Relaxed structures from a DFT study of the reaction NH3* → NH2* + H* on Ru(0001) precovered with 9.8 NH per nm²

They can include metastable forms and reference structures, such as a clean host or a free molecule. Learned potentials proposed many of the starting structures, and made any amorphous part.

A slab (H10N10Ru64), relaxed in rev-vdW-DF2 with the first 32 atoms held:
84
Lattice="10.8425 0 0 -5.4212 9.3898 0 0 0 22.5" pbc="T T F"
Ru 0 1.565 6
Ru 2.711 1.565 6
Ru 5.421 1.565 6
Ru 8.132 1.565 6
Ru -1.355 3.912 6
Ru 1.355 3.912 6
Ru 4.066 3.912 6
Ru 6.777 3.912 6
Ru -2.711 6.26 6
Ru 0 6.26 6
Ru 2.711 6.26 6
Ru 5.421 6.26 6
Ru -4.066 8.607 6
Ru -1.355 8.607 6
Ru 1.355 8.607 6
Ru 4.066 8.607 6
Ru 1.355 0.783 8.138
Ru 4.066 0.783 8.138
Ru 6.777 0.783 8.138
Ru 9.487 0.783 8.138
Ru 0 3.13 8.138
Ru 2.711 3.13 8.138
Ru 5.421 3.13 8.138
Ru 8.132 3.13 8.138
Ru -1.355 5.477 8.138
Ru 1.355 5.477 8.138
Ru 4.066 5.477 8.138
Ru 6.777 5.477 8.138
Ru -2.711 7.825 8.138
Ru 0 7.825 8.138
Ru 2.711 7.825 8.138
Ru 5.421 7.825 8.138
Ru 2.693 1.575 10.224
Ru 8.147 1.579 10.224
Ru 4.055 3.9 10.23
Ru 6.785 3.905 10.229
Ru -0.005 6.24 10.224
Ru -2.7 6.256 10.229
Ru 2.699 6.263 10.231
Ru -4.061 8.623 10.23
Ru 4.058 8.616 10.231
Ru -0.001 1.558 10.297
Ru 5.417 1.575 10.303
Ru -1.366 3.919 10.303
Ru 1.361 3.917 10.297
Ru 5.42 6.261 10.341
Ru -1.367 8.606 10.303
Ru 1.368 8.6 10.3
Ru 1.35 0.804 12.444
Ru 9.493 0.798 12.441
Ru 0.002 3.129 12.35
Ru 2.689 3.124 12.444
Ru 8.152 3.124 12.446
Ru 5.422 3.16 12.427
Ru -1.341 5.464 12.445
Ru 1.345 5.465 12.441
Ru 4.053 5.467 12.434
Ru 6.792 5.469 12.432
Ru -2.736 7.809 12.427
Ru 2.737 7.81 12.429
Ru 5.424 7.841 12.434
Ru 4.128 0.747 12.492
Ru 6.717 0.745 12.482
Ru 0.003 7.895 12.481
N 2.702 1.57 13.674
N 8.146 1.568 13.669
N 4.059 3.905 13.667
N 6.784 3.906 13.669
N 0.004 6.246 13.669
N -2.701 6.257 13.668
N 2.705 6.254 13.668
N -4.063 8.617 13.667
N 4.068 8.616 13.668
N 0.005 9.387 13.826
H 2.693 1.575 14.7
H 8.156 1.57 14.696
H 4.061 3.91 14.695
H 6.78 3.914 14.696
H 0.007 6.238 14.696
H -2.71 6.257 14.696
H 2.714 6.25 14.696
H -4.066 8.613 14.695
H 4.077 8.609 14.696
H 0.011 9.384 14.852
